Relaxed surfaces of W7S30 (P1)

Miller indices refer to the conventional cell with roughly a = 8.3 Å, b = 8.3 Å, c = 14.2 Å, alpha = 90.0°, beta = 90.0°, gamma = 120.0°. A slab's termination, or an adsorbate's site, needn't be the most stable one. Unless it was free, the lattice is the bulk crystal's, which may come from another functional.

A (001) slab (30 S and 7 W atoms), relaxed in r2SCAN+rVV10 with the first 8 atoms held:
37
Lattice="8.2606 0 0 -4.1188 7.1322 0 0 0 25.4868" pbc="T T F"
S 3.375 2.402 13.387
S 0.057 2.697 13.411
S 4.084 6.505 13.59
S -0.884 6.257 13.702
S 1.792 3.367 14.248
S 7.59 1.115 14.476
S 3.949 0.828 14.56
S -2.613 5.728 14.647
S 4.052 0.572 7.161
S 1.105 1.593 7.163
S 6.421 2.613 7.162
S 3.468 3.631 7.159
S 0.515 4.647 7.164
S -2.428 5.669 7.162
S 2.884 6.689 7.158
W 5.822 0.915 8.738
W 2.876 1.932 8.742
W -0.073 2.949 8.748
W 5.239 3.971 8.739
W 2.286 4.991 8.737
W -0.66 6.007 8.746
W -3.608 7.025 8.742
S 4.058 0.575 10.324
S 1.112 1.586 10.321
S 6.413 2.61 10.327
S 3.467 3.64 10.315
S 0.522 4.65 10.33
S -2.431 5.665 10.326
S 2.877 6.69 10.318
S 1.805 6.109 16.714
S -0.619 3.821 16.987
S 4.026 3.624 17.123
S 1.59 1.356 17.509
S 0.076 5.612 17.71
S 3.421 5.469 17.807
S -0.061 2.312 18.271
S 3.268 2.172 18.364

A (001) slab (30 S and 7 W atoms), relaxed in r2SCAN+rVV10 with the first 8 atoms held:
37
Lattice="8.2606 0 0 -4.1188 7.1322 0 0 0 25.4883" pbc="T T F"
S 1.225 6.028 10.821
S -1.164 3.717 10.941
S 3.469 3.577 11.003
S 1.077 1.257 11.216
S -0.499 5.463 11.757
S 2.816 5.305 11.879
S 2.76 2.003 12.091
S -0.528 2.152 12.099
S -0.485 2.417 7.13
S 2.847 2.328 7.192
S 3.557 6.252 7.703
S -1.356 6.16 7.764
S 1.19 3.265 7.961
S 7.058 0.959 8.388
S 3.439 0.833 8.475
S -3.066 5.638 8.779
S 4.046 0.586 15.162
S 1.094 1.602 15.17
S 6.398 2.631 15.173
S 3.464 3.647 15.168
S 0.513 4.659 15.165
S -2.442 5.681 15.163
S 2.873 6.707 15.168
W 2.865 1.946 16.745
W -0.085 2.965 16.747
W 2.28 5.003 16.746
W -0.669 6.02 16.744
W 5.812 0.928 16.75
W 5.227 3.987 16.754
W -3.618 7.04 16.751
S 4.041 0.586 18.326
S 1.096 1.608 18.328
S 6.408 2.626 18.332
S 3.455 3.644 18.33
S 0.51 4.663 18.326
S -2.435 5.685 18.33
S 2.872 6.701 18.33

A (001) slab (60 S and 14 W atoms), relaxed in r2SCAN+rVV10 with the first 41 atoms held:
74
Lattice="8.2606 0 0 -4.1188 7.1322 0 0 0 39.1071" pbc="T T F"
S -0.499 5.463 11.757
S 2.816 5.305 11.879
S 2.76 2.003 12.091
S -0.528 2.152 12.099
S 4.042 0.577 14.971
S 1.091 1.594 14.987
S 6.396 2.629 14.988
S 3.462 3.643 14.978
S 0.506 4.646 14.98
S -2.444 5.675 14.972
S 2.87 6.705 14.975
W 5.807 0.925 16.541
W 2.866 1.94 16.54
W 5.225 3.983 16.549
W 2.272 5.001 16.535
W -0.673 6.012 16.542
W -3.621 7.03 16.547
W -0.087 2.954 16.551
S 4.043 0.58 18.106
S 1.104 1.59 18.103
S 6.399 2.618 18.118
S 3.448 3.652 18.098
S 0.51 4.657 18.114
S -2.44 5.675 18.114
S 2.859 6.698 18.104
S 3.375 2.402 20.989
S 0.057 2.697 21.013
S 4.084 6.505 21.192
S -0.884 6.257 21.303
S 1.792 3.367 21.85
S 7.59 1.115 22.078
S 3.949 0.828 22.162
S -2.613 5.728 22.248
S 1.795 6.113 24.44
S 4.038 3.662 24.622
S -0.595 3.802 24.56
S 1.647 1.342 24.834
S 0.07 5.549 25.376
S 3.386 5.39 25.498
S 3.33 2.088 25.709
S 0.041 2.237 25.718
S -0.489 2.416 7.14
S 2.843 2.331 7.205
S 3.555 6.248 7.697
S -1.359 6.16 7.761
S 1.184 3.261 7.978
S 7.053 0.951 8.39
S 3.436 0.829 8.481
S -3.068 5.632 8.772
S 1.226 6.061 10.821
S -1.169 3.715 10.923
S 3.469 3.574 10.981
S 1.077 1.234 11.211
S 4.613 0.687 28.76
S 1.662 1.703 28.77
S -1.295 2.732 28.772
S 4.031 3.748 28.767
S 1.081 4.76 28.763
S -1.874 5.782 28.76
S 3.441 6.808 28.766
W 1.069 0.008 30.349
W 6.379 1.029 30.348
W 3.433 2.047 30.344
W 0.483 3.065 30.345
W 2.848 5.104 30.344
W -0.101 6.121 30.342
W 5.795 4.088 30.352
S 4.609 0.687 31.925
S 1.663 1.709 31.927
S -1.286 2.727 31.93
S 4.023 3.745 31.928
S 1.078 4.764 31.924
S -1.868 5.786 31.929
S 3.44 6.802 31.928

A (001) slab (60 S and 14 W atoms), relaxed in r2SCAN+rVV10 with the first 41 atoms held:
74
Lattice="8.2606 0 0 -4.1188 7.1322 0 0 0 39.1055" pbc="T T F"
S 3.375 2.402 13.387
S 0.057 2.697 13.411
S 4.084 6.505 13.59
S -0.884 6.257 13.702
S 1.792 3.367 14.248
S 7.59 1.115 14.476
S 3.949 0.828 14.56
S -2.613 5.728 14.647
S 1.795 6.113 16.839
S 4.038 3.662 17.02
S -0.595 3.802 16.959
S 1.647 1.342 17.233
S 0.07 5.549 17.774
S 3.386 5.39 17.897
S 3.33 2.088 18.108
S 0.041 2.237 18.117
S 4.611 0.662 20.989
S 1.661 1.679 21.005
S -1.295 2.714 21.005
S 4.031 3.728 20.995
S 1.075 4.731 20.997
S -1.875 5.76 20.989
S 3.44 6.79 20.992
W 6.377 1.01 22.559
W 3.435 2.025 22.557
W 0.482 3.04 22.568
W 5.795 4.068 22.566
W 2.842 5.086 22.552
W -0.104 6.097 22.559
W -3.051 7.115 22.564
S 4.612 0.665 24.123
S 1.673 1.676 24.121
S -1.293 2.703 24.136
S 4.018 3.737 24.116
S 1.079 4.743 24.131
S -1.871 5.76 24.132
S 3.428 6.783 24.121
S 3.944 2.487 27.006
S 0.626 2.782 27.03
S -3.607 6.59 27.209
S -0.314 6.342 27.32
S 4.052 0.601 7.162
S 1.105 1.621 7.164
S 6.421 2.642 7.162
S 3.468 3.66 7.159
S 0.515 4.676 7.165
S -2.427 5.698 7.162
S 2.884 6.717 7.158
W 5.823 0.943 8.739
W 2.877 1.961 8.743
W -0.073 2.978 8.749
W 5.239 3.999 8.74
W 2.286 5.02 8.738
W -0.66 6.036 8.747
W -3.608 7.053 8.743
S 4.058 0.603 10.324
S 1.112 1.614 10.321
S 6.413 2.638 10.327
S 3.467 3.669 10.316
S 0.522 4.678 10.331
S -2.431 5.693 10.327
S 2.877 6.718 10.319
S 2.363 3.475 27.872
S -0.108 1.205 28.112
S 4.516 0.914 28.203
S -2.046 5.781 28.267
S 2.385 6.199 30.336
S -0.05 3.923 30.598
S 4.596 3.704 30.75
S 2.147 1.448 31.123
S 0.651 5.709 31.327
S 3.996 5.551 31.432
S 0.499 2.409 31.881
S 3.827 2.254 31.986
